Relaxed structures: Pnma Fe3C(110) on R-3m RbYS2(10-14)

2 cells of Fe3C(110) on 2 of RbYS2(10-14), with [1-10] along [1-210]; the film is strained by −1.6% and −2.7% in the plane and +2.3% along its normal. The learned potential PET-MAD placed the film on the substrate, for up to three pairs of terminations. DFT then relaxed up to 6 Å on each side of the interface, with the rest of the substrate held and the rest of the film rigid, and the same atoms of each slab alone.

The interface (24 C, 72 Fe, 14 Rb, 28 S and 14 Y atoms), relaxed in r2SCAN+rVV10:
152
Lattice="8.095 0 0 0 8.9362 0 0 0 46.08" pbc="T T F"
S 2.026 0.532 7.135
S 6.073 0.532 7.135
Rb 0.006 6.787 7.094
Rb 4.053 6.787 7.094
Y -0.001 2.256 7.57
Y 4.047 2.256 7.57
S 2.025 4.167 7.559
S 6.072 4.167 7.559
S 0.001 2.355 10.209
S 4.048 2.355 10.209
Y 2.023 4.265 10.318
Y 6.071 4.265 10.318
Rb 2.026 8.656 10.31
Rb 6.073 8.656 10.31
S 0 6.103 10.531
S 4.047 6.103 10.531
S 2.024 4.202 13.098
S 6.071 4.202 13.098
Rb 0 1.603 13.322
Rb 4.048 1.603 13.322
Y 0 6.071 13.322
Y 4.048 6.071 13.322
S 2.024 7.941 13.546
S 6.071 7.941 13.546
S 0 6.035 16.086
S 4.048 6.035 16.086
Rb 2.024 3.437 16.31
Rb 6.071 3.437 16.31
Y 2.024 7.905 16.31
Y 6.071 7.905 16.31
S 0 0.838 16.534
S 4.048 0.838 16.534
S 2.024 7.868 19.074
S 6.071 7.868 19.074
Y 0 0.802 19.297
Y 4.048 0.802 19.297
Rb 0 5.27 19.297
Rb 4.048 5.27 19.297
S 2.024 2.671 19.521
S 6.071 2.671 19.521
S 4.041 0.769 22.017
S 8.083 0.759 22.046
Rb 2.01 7.064 22.13
Y 2.009 2.643 22.261
Y 6.063 2.644 22.317
Rb 6.064 7.085 22.378
S 4.061 4.473 22.553
S 8.059 4.478 22.573
S 1.986 2.474 25.004
Rb 4.039 8.908 25.049
S 2.055 6.269 25.106
Rb 0.018 0.008 25.172
S 6.059 2.587 25.218
Y 4.001 4.377 25.394
Y 0.089 4.452 25.428
S 6.169 6.337 25.833
Fe 1.951 1.978 27.363
Fe 2.07 6.317 27.366
Fe 5.361 2.715 27.679
C 3.424 3.245 27.663
C 3.273 7.785 27.708
Fe 7.8 7.028 27.832
Fe 5.183 7.25 27.783
Fe 7.788 2.956 27.994
Fe 6.414 5.038 27.96
C 0.343 5.052 28.001
Fe 6.491 0.528 28.132
Fe 3.93 0.525 28.273
C 0.275 1.068 28.328
Fe 4.011 4.931 28.277
Fe 1.662 8.587 28.469
Fe 1.86 4.098 28.556
C 5.094 1.506 29.514
Fe 3.558 2.68 29.512
Fe 3.446 7.161 29.538
C 5.005 5.98 29.577
Fe 1.239 6.294 29.785
Fe 1.312 1.906 29.867
Fe 6.937 1.988 29.988
Fe 6.844 6.479 29.97
Fe 8.029 8.678 30.049
Fe 5.604 4.147 30.141
Fe 8.022 4.254 30.096
Fe 5.55 8.619 30.177
C 1.782 3.706 30.534
C 1.75 8.078 30.541
Fe 3.304 0.415 30.636
Fe 3.36 4.892 30.643
Fe 5.038 1.909 31.529
C 6.584 3.164 31.605
Fe 5.027 6.383 31.557
C 6.582 7.633 31.604
Fe 2.827 2.695 31.942
Fe 0.383 2.696 32.027
Fe 0.363 7.146 31.987
Fe 2.808 7.155 31.956
Fe 1.451 0.436 32.161
Fe 7.104 0.488 32.227
Fe 1.46 4.923 32.158
Fe 7.099 4.953 32.246
C 3.329 0.913 32.62
Fe 4.892 4.143 32.642
C 3.339 5.374 32.614
Fe 4.892 8.611 32.642
C 0.063 1.461 33.631
Fe 6.596 2.69 33.585
C 0.063 5.929 33.631
Fe 6.596 7.159 33.585
Fe 4.382 1.911 33.991
Fe 4.382 6.379 33.991
Fe 1.939 1.909 34.093
Fe 1.939 6.377 34.093
Fe 3.016 4.143 34.205
Fe 3.016 8.611 34.205
Fe 0.573 4.145 34.308
Fe 0.573 8.613 34.308
Fe 6.454 0.456 34.714
C 4.892 3.695 34.668
Fe 6.454 4.924 34.714
C 4.892 8.164 34.668
Fe 0.063 1.909 35.657
C 1.625 3.138 35.703
Fe 0.063 6.377 35.657
C 1.625 7.606 35.703
Fe 5.943 2.688 36.063
Fe 5.943 7.156 36.063
Fe 3.501 2.69 36.166
Fe 3.501 7.159 36.166
Fe 4.578 0.456 36.278
Fe 4.578 4.924 36.278
Fe 2.135 0.454 36.38
Fe 2.135 4.922 36.38
C 6.454 0.904 36.74
C 6.454 5.372 36.74
Fe 8.016 4.143 36.786
Fe 8.016 8.611 36.786
Fe 1.625 2.69 37.73
Fe 1.625 7.159 37.73
C 3.186 1.461 37.775
C 3.186 5.929 37.775
Fe 7.505 1.911 38.135
Fe 7.505 6.379 38.135
Fe 5.062 1.909 38.238
Fe 5.062 6.377 38.238
Fe 6.14 4.143 38.35
Fe 6.14 8.611 38.35
Fe 3.697 4.145 38.453
Fe 3.697 8.613 38.453
C 8.016 3.695 38.813
C 8.016 8.164 38.813
Fe 1.482 0.456 38.858
Fe 1.482 4.924 38.858

The strained slab of Pnma Fe3C(110) alone (24 C and 72 Fe atoms), relaxed in r2SCAN+rVV10:
96
Lattice="8.095 0 0 0 8.9362 0 0 0 25.6" pbc="T T F"
Fe 1.904 2.117 7.205
Fe 1.904 6.586 7.205
C 3.153 3.572 7.312
C 3.153 8.04 7.312
Fe 5.094 3.06 7.498
Fe 5.094 7.528 7.498
Fe 7.711 3.117 7.62
Fe 7.711 7.585 7.62
Fe 6.329 0.869 7.708
Fe 6.329 5.337 7.708
Fe 3.898 0.746 7.874
C 0.154 1.108 7.932
Fe 3.897 5.214 7.874
C 0.154 5.577 7.932
Fe 1.657 4.39 8.279
Fe 1.657 8.858 8.279
C 4.911 1.761 9.227
Fe 3.389 2.974 9.222
C 4.911 6.229 9.227
Fe 3.389 7.442 9.222
Fe 1.139 2.141 9.546
Fe 1.139 6.609 9.546
Fe 6.756 2.277 9.642
Fe 6.756 6.745 9.642
Fe 7.885 0.045 9.797
Fe 5.445 4.431 9.837
Fe 7.885 4.513 9.797
Fe 5.445 8.899 9.837
C 1.648 3.951 10.24
C 1.648 8.419 10.24
Fe 3.211 0.718 10.313
Fe 3.21 5.186 10.313
Fe 4.915 2.195 11.226
Fe 4.915 6.663 11.226
C 6.462 3.448 11.275
C 6.462 7.917 11.275
Fe 2.699 2.993 11.647
Fe 2.699 7.461 11.647
Fe 0.245 2.981 11.701
Fe 0.245 7.449 11.701
Fe 1.333 0.744 11.849
Fe 1.333 5.212 11.849
Fe 6.968 0.777 11.93
Fe 6.968 5.245 11.93
C 3.214 1.194 12.29
Fe 4.768 4.43 12.328
C 3.214 5.662 12.29
Fe 4.768 8.898 12.328
C 8.033 1.748 13.317
Fe 6.471 2.977 13.272
C 8.033 6.217 13.317
Fe 6.471 7.446 13.272
Fe 4.257 2.198 13.677
Fe 4.257 6.666 13.677
Fe 1.814 2.196 13.78
Fe 1.814 6.664 13.78
Fe 2.892 4.43 13.892
Fe 2.892 8.898 13.892
Fe 0.449 4.432 13.995
Fe 0.449 8.9 13.995
Fe 6.329 0.744 14.4
C 4.768 3.983 14.355
Fe 6.329 5.212 14.4
C 4.768 8.451 14.355
Fe 8.033 2.196 15.344
Fe 8.033 6.664 15.344
C 1.5 3.425 15.39
C 1.5 7.893 15.39
Fe 5.819 2.975 15.75
Fe 5.819 7.443 15.75
Fe 3.376 2.977 15.852
Fe 3.376 7.446 15.852
Fe 4.453 0.744 15.964
Fe 4.453 5.212 15.964
Fe 2.01 0.741 16.067
Fe 2.01 5.209 16.067
C 6.329 1.191 16.427
C 6.329 5.659 16.427
Fe 7.891 4.43 16.473
Fe 7.891 8.898 16.473
Fe 1.5 2.977 17.416
Fe 1.5 7.446 17.416
C 3.062 1.748 17.462
C 3.062 6.217 17.462
Fe 7.381 2.198 17.822
Fe 7.381 6.666 17.822
Fe 4.938 2.196 17.925
Fe 4.938 6.664 17.925
Fe 6.015 4.43 18.037
Fe 6.015 8.898 18.037
Fe 3.572 4.432 18.139
Fe 3.572 8.9 18.139
Fe 1.358 0.744 18.545
C 7.891 3.983 18.5
Fe 1.358 5.212 18.545
C 7.891 8.451 18.5

The interface (24 C, 72 Fe, 14 Rb, 28 S and 14 Y atoms), relaxed in r2SCAN+rVV10:
152
Lattice="8.095 0 0 0 8.9362 0 0 0 46.08" pbc="T T F"
Rb 0.006 6.787 6.915
Rb 4.053 6.787 6.915
S 2.026 0.532 6.956
S 6.073 0.532 6.956
Y -0.001 2.256 7.39
Y 4.047 2.256 7.39
S 2.025 4.167 7.38
S 6.072 4.167 7.38
S 0.001 2.355 10.03
S 4.048 2.355 10.03
Y 2.023 4.265 10.138
Y 6.071 4.265 10.138
Rb 2.026 8.656 10.131
Rb 6.073 8.656 10.131
S 0 6.103 10.352
S 4.047 6.103 10.352
S 2.024 4.202 12.919
S 6.071 4.202 12.919
Rb 0 1.603 13.143
Rb 4.048 1.603 13.143
Y 0 6.071 13.143
Y 4.048 6.071 13.143
S 2.024 7.941 13.367
S 6.071 7.941 13.367
S 0 6.035 15.907
S 4.048 6.035 15.907
Rb 2.024 3.437 16.131
Rb 6.071 3.437 16.131
Y 2.024 7.905 16.131
Y 6.071 7.905 16.131
S 0 0.838 16.354
S 4.048 0.838 16.354
S 2.024 7.868 18.895
S 6.071 7.868 18.895
Y 0 0.802 19.118
Y 4.048 0.802 19.118
Rb 0 5.27 19.118
Rb 4.048 5.27 19.118
S 2.024 2.671 19.342
S 6.071 2.671 19.342
S 0.009 0.765 21.841
S 4.045 0.756 21.874
Y 2.04 2.644 22.071
Y 6.059 2.65 22.103
Rb 2.043 7.086 22.105
Rb 6.044 7.084 22.159
S 0.003 4.518 22.37
S 4.056 4.479 22.469
S 2.002 2.428 24.818
S 6.124 2.483 24.798
Rb 7.917 8.885 24.911
Y 8.068 4.363 25.138
Rb 4.102 8.776 25.122
S 2.161 6.141 25.244
Y 4.127 4.158 25.411
S 6.186 6.131 25.948
Fe 1.282 2.348 26.92
Fe 0.936 6.81 26.988
Fe 2.717 5.554 27.762
C 4.093 4.217 27.895
Fe 2.933 1.134 28.015
Fe 6.083 4.751 28.049
C 4.091 8.619 28.04
Fe 7.242 2.464 28.056
Fe 0.512 0.188 28.167
Fe 5.974 0.276 28.324
Fe 0.456 4.506 28.276
Fe 7.125 6.969 28.309
Fe 4.865 2.593 28.514
Fe 4.71 6.95 28.516
C 0.975 2.138 28.821
Fe 2.596 3.345 28.896
C 0.903 6.446 28.902
Fe 2.489 7.769 28.876
Fe 4.285 4.774 29.83
Fe 4.237 0.287 29.933
C 5.744 1.567 29.948
C 5.803 5.99 29.884
Fe 7.643 1.101 30.228
Fe 2.07 5.556 30.234
Fe 2.015 1.132 30.26
Fe 7.679 5.566 30.298
Fe 6.359 3.394 30.432
Fe 0.687 3.286 30.477
Fe 0.651 7.785 30.457
Fe 6.3 7.804 30.514
C 2.575 3.757 30.872
C 2.525 8.273 30.921
Fe 4.141 2.565 30.976
Fe 4.086 7.008 30.974
Fe 5.828 1.103 31.886
C 7.376 4.327 31.907
Fe 5.807 5.554 31.876
C 7.364 8.8 31.903
Fe 3.591 0.3 32.329
Fe 3.59 4.761 32.299
Fe 1.133 0.323 32.375
Fe 1.144 4.791 32.373
Fe 2.228 2.557 32.503
Fe 2.221 7.029 32.514
Fe 7.86 2.53 32.592
Fe 7.855 6.997 32.594
C 4.103 2.105 32.942
C 4.103 6.574 32.942
Fe 5.665 3.334 32.988
Fe 5.665 7.803 32.988
Fe 7.369 0.319 33.931
Fe 7.369 4.787 33.931
C 0.835 1.548 33.977
C 0.835 6.016 33.977
Fe 5.154 1.098 34.337
Fe 5.154 5.566 34.337
Fe 2.712 1.1 34.44
Fe 2.712 5.568 34.44
Fe 3.789 3.334 34.552
Fe 3.789 7.803 34.552
Fe 1.346 3.332 34.654
Fe 1.346 7.8 34.654
C 5.665 3.782 35.014
C 5.665 8.25 35.014
Fe 7.226 2.553 35.06
Fe 7.226 7.021 35.06
Fe 0.836 1.1 36.004
C 2.397 4.339 36.049
Fe 0.836 5.568 36.004
C 2.397 8.807 36.049
Fe 6.716 0.321 36.409
Fe 6.716 4.789 36.409
Fe 4.273 0.319 36.512
Fe 4.273 4.787 36.512
Fe 5.351 2.553 36.624
Fe 5.351 7.021 36.624
Fe 2.908 2.555 36.727
Fe 2.908 7.023 36.727
C 7.227 2.105 37.087
Fe 0.693 3.334 37.132
C 7.227 6.574 37.087
Fe 0.693 7.803 37.132
Fe 2.397 0.319 38.076
C 3.959 1.548 38.121
Fe 2.397 4.787 38.076
C 3.959 6.016 38.121
Fe 0.183 1.098 38.481
Fe 0.183 5.566 38.481
Fe 5.835 1.1 38.584
Fe 5.835 5.568 38.584
Fe 6.912 3.334 38.696
Fe 6.912 7.803 38.696
Fe 4.47 3.332 38.799
Fe 4.47 7.8 38.799
C 0.693 3.782 39.159
C 0.693 8.25 39.159

The strained slab of Pnma Fe3C(110) alone (24 C and 72 Fe atoms), relaxed in r2SCAN+rVV10:
96
Lattice="8.095 0 0 0 8.9362 0 0 0 25.6" pbc="T T F"
Fe 0.085 2.406 6.819
Fe 0.085 6.875 6.819
Fe 1.951 0.976 7.693
Fe 1.951 5.444 7.693
C 3.193 4.03 7.794
C 3.193 8.499 7.794
Fe 7.668 0.142 7.937
Fe 7.668 4.61 7.937
Fe 5.077 0.183 8.012
Fe 5.077 4.651 8.012
Fe 6.28 2.446 8.233
Fe 6.28 6.914 8.233
Fe 3.873 2.417 8.35
Fe 3.873 6.885 8.35
Fe 1.603 3.192 8.663
Fe 1.603 7.66 8.663
C 0.026 1.892 8.754
C 0.026 6.36 8.754
Fe 3.376 0.142 9.719
C 4.889 1.418 9.727
Fe 3.376 4.61 9.719
C 4.889 5.886 9.727
Fe 6.771 0.926 10.103
Fe 1.16 0.959 10.067
Fe 1.16 5.427 10.067
Fe 6.771 5.395 10.103
Fe 7.886 3.18 10.283
Fe 7.886 7.648 10.283
Fe 5.411 3.213 10.371
Fe 5.411 7.681 10.371
C 1.658 3.636 10.724
C 1.658 8.105 10.724
Fe 3.2 2.389 10.787
Fe 3.2 6.858 10.787
Fe 4.921 0.956 11.718
C 6.486 4.196 11.743
Fe 4.921 5.424 11.718
C 6.486 8.664 11.743
Fe 2.705 0.142 12.146
Fe 2.705 4.611 12.146
Fe 0.254 0.174 12.21
Fe 0.254 4.642 12.21
Fe 1.333 2.407 12.339
Fe 1.333 6.875 12.339
Fe 6.975 2.388 12.422
Fe 6.975 6.856 12.422
C 3.21 1.958 12.777
Fe 4.771 3.187 12.823
C 3.21 6.426 12.777
Fe 4.771 7.655 12.823
Fe 6.475 0.171 13.766
C 8.037 1.4 13.812
Fe 6.475 4.639 13.766
C 8.037 5.868 13.812
Fe 4.261 0.951 14.172
Fe 4.261 5.419 14.172
Fe 1.818 0.953 14.275
Fe 1.818 5.421 14.275
Fe 2.895 3.187 14.387
Fe 2.895 7.655 14.387
Fe 0.453 3.185 14.489
Fe 0.453 7.653 14.489
C 4.771 3.634 14.85
C 4.771 8.102 14.85
Fe 6.333 2.405 14.895
Fe 6.333 6.873 14.895
Fe 8.037 0.953 15.839
Fe 8.037 5.421 15.839
C 1.504 4.192 15.884
C 1.504 8.66 15.884
Fe 5.823 0.173 16.244
Fe 5.823 4.642 16.244
Fe 3.38 0.171 16.347
Fe 3.38 4.639 16.347
Fe 4.457 2.405 16.459
Fe 4.457 6.873 16.459
Fe 2.014 2.408 16.562
Fe 2.014 6.876 16.562
C 6.333 1.958 16.922
C 6.333 6.426 16.922
Fe 7.895 3.187 16.967
Fe 7.895 7.655 16.967
Fe 1.504 0.171 17.911
Fe 1.504 4.639 17.911
C 3.066 1.4 17.956
C 3.066 5.868 17.956
Fe 7.384 0.951 18.317
Fe 7.384 5.419 18.317
Fe 4.942 0.953 18.419
Fe 4.942 5.421 18.419
Fe 6.019 3.187 18.531
Fe 6.019 7.655 18.531
Fe 3.576 3.185 18.634
Fe 3.576 7.653 18.634
C 7.895 3.634 18.994
C 7.895 8.102 18.994

The interface (24 C, 72 Fe, 14 Rb, 28 S and 14 Y atoms), relaxed in r2SCAN+rVV10:
152
Lattice="8.095 0 0 0 8.9362 0 0 0 46.08" pbc="T T F"
S 2.026 0.532 6.615
S 6.073 0.532 6.615
Rb 0.006 6.787 6.574
Rb 4.053 6.787 6.574
Y -0.001 2.256 7.05
Y 4.047 2.256 7.05
S 2.025 4.167 7.039
S 6.072 4.167 7.039
S 0.001 2.355 9.689
S 4.048 2.355 9.689
Y 2.023 4.265 9.798
Y 6.071 4.265 9.798
Rb 2.026 8.656 9.79
Rb 6.073 8.656 9.79
S 0 6.103 10.011
S 4.047 6.103 10.011
S 2.024 4.202 12.579
S 6.071 4.202 12.579
Rb 0 1.603 12.803
Rb 4.048 1.603 12.803
Y 0 6.071 12.803
Y 4.048 6.071 12.803
S 2.024 7.941 13.026
S 6.071 7.941 13.026
S 0 6.035 15.566
S 4.048 6.035 15.566
Rb 2.024 3.437 15.79
Rb 6.071 3.437 15.79
Y 2.024 7.905 15.79
Y 6.071 7.905 15.79
S 0 0.838 16.014
S 4.048 0.838 16.014
S 2.024 7.868 18.554
S 6.071 7.868 18.554
Y 0 0.802 18.778
Y 4.048 0.802 18.778
Rb 0 5.27 18.778
Rb 4.048 5.27 18.778
S 2.024 2.671 19.001
S 6.071 2.671 19.001
S 4.076 0.772 21.524
S 8.077 0.777 21.533
Y 6.07 2.642 21.681
Rb 2.039 7.065 21.678
Y 2.043 2.667 21.776
Rb 6.079 7.104 21.931
S 8.031 4.478 22.027
S 4.13 4.473 22.063
S 2.025 2.572 24.412
Rb 4.021 0.011 24.667
Rb 0.129 0.058 24.716
S 2.032 6.332 24.703
Y 0.186 4.516 24.792
Y 3.941 4.47 24.953
S 6.155 2.737 25.276
S 6.202 6.337 25.44
C 3.226 3.567 27.193
Fe 7.625 2.379 27.326
Fe 4.935 2.62 27.31
Fe 6.484 4.585 27.338
Fe 5.089 7.088 27.448
Fe 7.611 7.209 27.418
C 3.188 7.504 27.389
Fe 6.137 0.39 27.721
Fe 3.746 0.37 27.794
C 8.062 0.384 27.778
Fe 3.481 5.296 27.842
Fe 1.362 4.004 27.894
C 8.024 5.389 28.13
Fe 1.58 8.358 28.105
Fe 3.193 2.748 28.925
C 4.739 1.506 29.061
Fe 1.021 1.682 29.195
C 4.78 5.932 29.183
Fe 3.31 7.228 29.282
Fe 1.102 6.262 29.386
Fe 6.618 1.936 29.507
Fe 6.666 6.333 29.458
Fe 5.324 4.11 29.57
Fe 7.809 4.072 29.597
Fe 7.751 8.545 29.656
Fe 5.302 8.61 29.81
C 1.515 3.513 30.03
Fe 3.072 0.482 30.14
C 1.53 8.106 30.135
Fe 3.106 4.846 30.163
Fe 4.77 1.929 31.062
C 6.336 3.158 31.086
Fe 4.829 6.336 31.114
C 6.372 7.566 31.121
Fe 0.115 2.611 31.524
Fe 2.546 2.639 31.452
Fe 0.133 7.096 31.564
Fe 2.56 7.117 31.55
Fe 1.205 0.409 31.691
Fe 1.212 4.844 31.654
Fe 6.871 4.908 31.739
Fe 6.85 0.433 31.787
C 3.066 0.872 32.16
Fe 4.663 4.103 32.193
C 3.092 5.316 32.153
Fe 4.638 8.594 32.214
Fe 6.344 2.649 33.119
Fe 6.344 7.117 33.119
C 7.906 1.42 33.164
C 7.906 5.888 33.164
Fe 4.13 1.869 33.525
Fe 4.13 6.337 33.525
Fe 1.687 1.867 33.627
Fe 1.687 6.335 33.627
Fe 2.764 4.101 33.739
Fe 2.764 8.569 33.739
Fe 0.322 4.103 33.842
Fe 0.322 8.571 33.842
Fe 6.202 0.414 34.247
C 4.641 3.654 34.202
Fe 6.202 4.883 34.247
C 4.641 8.122 34.202
Fe 7.906 1.867 35.191
C 1.373 3.096 35.237
Fe 7.906 6.335 35.191
C 1.373 7.564 35.237
Fe 5.692 2.646 35.597
Fe 5.692 7.114 35.597
Fe 3.249 2.649 35.7
Fe 3.249 7.117 35.7
Fe 4.326 0.414 35.812
Fe 4.326 4.883 35.812
Fe 1.883 0.412 35.914
Fe 1.883 4.88 35.914
C 6.202 0.862 36.274
Fe 7.764 4.101 36.32
C 6.202 5.33 36.274
Fe 7.764 8.569 36.32
C 2.934 1.42 37.309
Fe 1.373 2.649 37.264
C 2.934 5.888 37.309
Fe 1.373 7.117 37.264
Fe 7.253 1.869 37.669
Fe 7.253 6.337 37.669
Fe 4.811 1.867 37.772
Fe 4.811 6.335 37.772
Fe 5.888 4.101 37.884
Fe 5.888 8.569 37.884
Fe 3.445 4.103 37.986
Fe 3.445 8.571 37.986
C 7.764 3.654 38.347
C 7.764 8.122 38.347
Fe 1.231 0.414 38.392
Fe 1.231 4.883 38.392
Fe 2.935 1.867 39.336
Fe 2.935 6.335 39.336

The strained slab of Pnma Fe3C(110) alone (24 C and 72 Fe atoms), relaxed in r2SCAN+rVV10:
96
Lattice="8.095 0 0 0 8.9362 0 0 0 25.6" pbc="T T F"
C 2.995 3.713 6.947
C 2.995 8.181 6.947
Fe 7.453 3.031 7.101
Fe 4.83 3.149 7.133
Fe 7.453 7.499 7.101
Fe 4.83 7.617 7.133
Fe 5.981 0.86 7.262
Fe 3.56 0.978 7.298
Fe 5.981 5.328 7.262
Fe 3.56 5.446 7.298
C 7.832 1.124 7.673
Fe 1.324 4.391 7.723
C 7.833 5.592 7.673
Fe 1.324 8.859 7.723
C 4.611 1.855 8.752
Fe 3.069 3.12 8.75
C 4.611 6.324 8.752
Fe 3.069 7.588 8.75
Fe 0.886 2.16 8.998
Fe 0.886 6.628 8.998
Fe 6.494 2.298 9.157
Fe 6.494 6.766 9.157
Fe 7.606 0.024 9.328
Fe 7.606 4.492 9.328
Fe 5.139 0.04 9.38
Fe 5.139 4.508 9.38
Fe 2.918 0.827 9.758
C 1.356 3.977 9.767
Fe 2.918 5.296 9.758
C 1.356 8.445 9.767
Fe 4.624 2.273 10.73
Fe 4.624 6.741 10.73
C 6.186 3.502 10.779
C 6.186 7.971 10.779
Fe 2.401 3.047 11.169
Fe 8.061 3.015 11.216
Fe 2.401 7.515 11.169
Fe 8.061 7.483 11.216
Fe 1.057 0.792 11.331
Fe 1.057 5.26 11.331
Fe 6.689 0.821 11.437
Fe 6.689 5.29 11.437
C 2.93 1.249 11.788
C 2.93 5.717 11.788
Fe 4.484 0.029 11.857
Fe 4.484 4.497 11.857
C 7.74 1.806 12.823
Fe 6.178 3.035 12.777
C 7.74 6.274 12.823
Fe 6.178 7.503 12.777
Fe 3.964 2.255 13.183
Fe 3.964 6.724 13.183
Fe 1.521 2.253 13.286
Fe 1.521 6.721 13.286
Fe 2.598 0.019 13.398
Fe 2.598 4.487 13.398
Fe 0.155 0.021 13.5
Fe 0.155 4.489 13.5
Fe 6.036 0.801 13.906
C 4.474 4.04 13.86
Fe 6.036 5.269 13.906
C 4.474 8.508 13.86
Fe 7.74 2.253 14.85
Fe 7.74 6.721 14.85
C 1.207 3.482 14.895
C 1.207 7.95 14.895
Fe 5.526 3.033 15.255
Fe 5.526 7.501 15.255
Fe 3.083 3.035 15.358
Fe 3.083 7.503 15.358
Fe 4.16 0.801 15.47
Fe 4.16 5.269 15.47
Fe 1.717 0.799 15.572
Fe 1.717 5.267 15.572
C 6.036 1.248 15.933
C 6.036 5.716 15.933
Fe 7.598 0.019 15.978
Fe 7.598 4.487 15.978
Fe 1.207 3.035 16.922
Fe 1.207 7.503 16.922
C 2.768 1.806 16.967
C 2.768 6.274 16.967
Fe 7.087 2.255 17.327
Fe 7.087 6.724 17.327
Fe 4.644 2.253 17.43
Fe 4.644 6.721 17.43
Fe 5.722 0.019 17.542
Fe 5.722 4.487 17.542
Fe 3.279 0.021 17.645
Fe 3.279 4.489 17.645
C 7.598 4.04 18.005
C 7.598 8.508 18.005
Fe 1.065 0.801 18.05
Fe 1.065 5.269 18.05
Fe 2.768 2.253 18.994
Fe 2.768 6.721 18.994
